Relaxed surfaces of LiNiAsO4 (Imma)

Miller indices refer to the conventional cell with roughly a = 5.8 Å, b = 5.8 Å, c = 8.1 Å. A slab's termination, or an adsorbate's site, needn't be the most stable one. Unless it was free, the lattice is the bulk crystal's, which may come from another functional.

A (100) slab (8 As, 8 Li, 8 Ni and 32 O atoms), relaxed in r2SCAN+U:
56
Lattice="5.6841 0 0 0 8.0921 0 0 0 25.8002" pbc="T T F"
O 3.978 3.394 6.779
Ni 2.141 2.81 6.929
O 1.099 4.301 7.095
O 0.067 1.864 8.341
As 4.373 2.86 8.328
O 2.902 1.834 8.435
O 2.753 6.136 8.45
As 1.352 5.19 8.508
O 0.025 6.228 8.536
Li 2.818 8.001 8.812
Li 0.006 8.07 8.824
O 4.333 3.922 9.639
O 1.445 4.09 9.829
Ni 4.227 6.006 9.82
Ni 1.436 2.034 9.879
O 4.252 0.025 10.052
O 1.424 8.083 10.091
Li 0.018 4.044 11.329
As 4.255 0.992 11.436
O 2.869 2.012 11.401
O 5.648 1.999 11.39
Li 2.804 4.052 11.37
O 0.016 6.084 11.404
O 2.804 6.083 11.402
As 1.409 7.09 11.459
O 4.254 0.041 12.829
Ni 1.413 2.02 12.873
O 4.255 3.996 12.883
O 1.412 4.088 12.908
Ni 4.255 6.066 12.864
O 1.413 8.042 12.855
O 2.858 2.038 14.334
O 5.646 2.037 14.335
As 4.251 3.044 14.279
As 1.412 5.038 14.302
O 2.806 6.045 14.348
O 0.027 6.058 14.336
Li 5.646 0.005 14.368
Li 2.859 8.09 14.409
O 4.266 4.037 15.647
O 1.41 4.071 15.686
O 4.286 0.044 15.909
Ni 1.385 1.96 15.917
Ni 4.278 6.08 15.859
O 1.49 7.967 16.099
Li 2.848 4.024 16.914
Li 5.66 3.955 16.925
As 4.194 1.144 17.23
O 2.867 2.182 17.201
O 5.595 2.09 17.287
O 0.06 5.879 17.302
O 2.909 5.91 17.397
As 1.531 6.906 17.409
O 3.94 0.255 18.643
Ni 4.982 6.856 18.808
O 1.135 7.44 18.958

A (211) slab (20 As, 20 Li, 20 Ni and 80 O atoms), relaxed in r2SCAN+U:
140
Lattice="9.8889 0 0 3.3545 10.9998 0 0 0 27.591" pbc="T T F"
O 9.357 0.229 6.92
O 11.001 5.589 6.911
Li 6.786 3.901 7.832
O 7.337 2.197 8.22
O 8.205 4.953 8.233
O 8.988 7.661 8.199
O 9.841 10.504 8.191
O 3.41 4.872 8.327
O 5.077 10.355 8.317
As 1.72 5.346 8.383
As 3.407 10.851 8.374
Ni 10.595 8.729 8.72
Ni 9.074 3.152 8.779
Li 3.373 0.212 8.979
As 6.613 0.912 9.044
Ni 4.18 3.288 9.034
Ni 5.946 8.785 8.984
Li 4.938 5.768 9.1
As 8.306 6.422 9.055
O 12.455 9.584 9.238
O 4.913 1.465 9.335
O 10.838 4.053 9.287
O 6.589 6.918 9.334
O 9.942 1.347 9.387
O 11.6 6.844 9.351
O 5.857 4.15 9.548
O 7.534 9.655 9.62
Li 1.574 2.368 10.247
Li 3.222 7.939 10.196
O 7.366 0.667 10.566
O 9.051 6.132 10.574
O 8.258 3.364 10.687
O 4.991 8.877 10.738
O 9.938 8.862 10.692
O 2.469 0.574 10.753
O 3.315 3.381 10.788
O 4.135 6.07 10.789
As 6.648 3.819 11.024
As 8.326 9.316 11.048
Ni 9.084 1.564 11.246
Li 9.93 4.367 11.216
Ni 10.762 7.07 11.228
Li 11.592 9.886 11.175
Ni 4.157 1.57 11.317
Ni 5.834 7.095 11.316
As 5.039 10.359 11.638
As 3.352 4.864 11.682
O 5.83 2.625 11.884
O 1.719 5.307 11.922
O 6.645 5.286 11.91
O 7.522 8.102 11.912
O 3.404 10.8 11.905
O 8.346 10.789 11.943
O 0.864 2.546 12.026
O 2.548 8.051 12.014
Li 6.641 0.801 12.526
Li 8.321 6.306 12.509
O 4.137 4.557 13.139
O 5.818 10.052 13.101
O 3.282 1.793 13.19
O 8.28 1.822 13.183
O 9.085 4.492 13.212
O 4.965 7.297 13.192
O 9.967 7.326 13.178
O 10.77 10 13.207
As 1.644 2.255 13.496
As 3.325 7.763 13.485
Ni 4.15 0.018 13.796
Ni 9.094 0.018 13.796
Li 4.979 2.766 13.806
Ni 5.827 5.518 13.796
Ni 10.771 5.518 13.796
Li 6.674 8.269 13.786
As 8.328 3.273 14.106
As 10.009 8.781 14.095
O 0.884 1.035 14.384
O 1.686 3.709 14.413
O 6.688 3.739 14.399
O 2.569 6.543 14.379
O 3.373 9.214 14.409
O 8.371 9.242 14.401
O 5.835 0.984 14.49
O 7.516 6.479 14.452
Li 3.332 4.729 15.082
Li 5.013 10.235 15.065
O 3.308 0.246 15.648
O 9.106 2.984 15.577
O 10.79 8.489 15.565
O 8.249 0.236 15.686
O 4.132 2.933 15.679
O 5.009 5.749 15.681
O 9.935 5.728 15.669
O 5.824 8.41 15.707
As 8.302 6.171 15.909
As 6.615 0.677 15.953
Ni 5.819 3.94 16.275
Ni 7.497 9.465 16.274
Ni 12.458 9.472 16.345
Li 9.95 1.149 16.416
Ni 10.78 3.965 16.363
Li 11.612 6.668 16.375
As 3.328 1.719 16.543
As 5.005 7.216 16.567
O 7.519 4.965 16.802
O 8.338 7.654 16.803
O 9.185 10.461 16.838
O 1.716 2.173 16.899
O 6.663 2.158 16.853
O 3.395 7.672 16.904
O 2.603 4.904 17.017
O 4.287 10.369 17.025
Li 10.079 8.667 17.344
Li 8.432 3.097 17.395
O 4.119 1.38 17.971
O 5.796 6.885 18.043
O 9.943 4.192 18.24
O 11.6 9.688 18.204
O 5.064 4.118 18.257
O 10.705 6.982 18.304
O 6.74 9.571 18.256
O 9.087 1.451 18.353
As 3.348 4.613 18.536
Li 6.716 5.268 18.491
As 5.041 10.123 18.547
Ni 5.707 2.251 18.607
Ni 7.473 7.747 18.557
Li 8.28 10.823 18.612
Ni 2.579 7.883 18.812
Ni 1.058 2.307 18.871
As 8.247 0.185 19.217
As 9.933 5.689 19.208
O 6.577 0.681 19.274
O 8.244 6.163 19.264
O 1.813 0.531 19.4
O 2.666 3.374 19.392
O 3.448 6.083 19.358
O 4.316 8.839 19.371
Li 4.867 7.134 19.759
O 10.541 5.446 20.68
O 12.186 10.806 20.672

A (010) slab (8 As, 8 Li, 8 Ni and 32 O atoms), relaxed in r2SCAN+U:
56
Lattice="5.8701 0 0 0 8.0921 0 0 0 25.4282" pbc="T T F"
O 0 5.942 6.929
O 2.935 6.473 6.899
Li 0 7.71 7.184
Li 2.935 4.721 7.399
O 1.362 3.919 8.153
O 4.508 3.919 8.153
As 0 4.962 8.23
O 1.521 0.274 8.276
O 4.349 0.274 8.276
As 2.935 7.35 8.278
Ni 1.51 2.151 8.814
Ni 4.361 2.151 8.814
O 2.935 6.292 9.642
O 0 5.907 9.698
Li 0 8.083 9.924
O 0 1.995 10.033
O 2.935 1.873 10.077
Ni 1.488 5.957 11.144
Ni 4.382 5.957 11.144
O 1.414 3.925 11.281
O 4.456 3.925 11.281
O 1.502 8.012 11.308
O 4.368 8.012 11.308
As 2.935 0.815 11.413
As 0 3.042 11.423
Li 2.935 3.881 12.582
O 0 5.886 12.646
O 2.935 6.027 12.656
O 2.935 1.84 12.786
O 0 1.982 12.775
Li 0 7.926 12.849
As 0 4.862 14.019
As 2.935 7.088 14.008
O 1.433 3.967 14.125
O 4.437 3.967 14.125
O 1.521 7.971 14.149
O 4.349 7.971 14.149
Ni 1.447 1.911 14.287
Ni 4.423 1.911 14.287
O 0 5.921 15.354
O 2.935 6.041 15.398
Li 2.935 4.036 15.507
O 2.935 1.861 15.733
O 0 2.245 15.789
Ni 1.426 6.195 16.618
Ni 4.444 6.195 16.618
As 2.935 0.915 17.2
As 0 3.303 17.153
O 1.414 4.319 17.155
O 4.456 4.319 17.155
O 1.573 7.964 17.277
O 4.298 7.964 17.277
Li 0 0.674 18.03
Li 2.935 3.662 18.246
O 2.935 1.894 18.502
O 0 2.425 18.531
